Relaxed point defects in CaHg2Pd9 (Fmmm)

Each is one defect in a periodic cell, named by the atoms that it adds and removes. Nearby atoms may have rearranged, and its site needn't be the most stable one. Unless it was free, the lattice is the bulk crystal's, which may come from another functional.

One interstitial H atom (CaHHg2Pd9), relaxed in r2SCAN with the lattice free:
13
Lattice="8.8225 -0.0018 -3.9301 8.8225 -2.8992 -0.0013 -17.645 0 0" pbc="T T T"
Pd 8.813 -2.885 -3.862
Hg -2.951 -0.018 -3.913
Hg 2.932 -0.018 -3.913
Pd -7.239 -1.456 -1.968
Pd -4.401 -1.467 -1.959
Pd 4.383 -1.467 -1.959
Pd 7.22 -1.456 -1.968
Pd -1.53 -1.458 -1.942
Pd 1.511 -1.458 -1.942
H -8.832 -0.893 -1.507
Ca -8.832 -2.895 -0.002
Pd -14.632 -0.011 -0.001
Pd -3.032 -0.011 -0.001
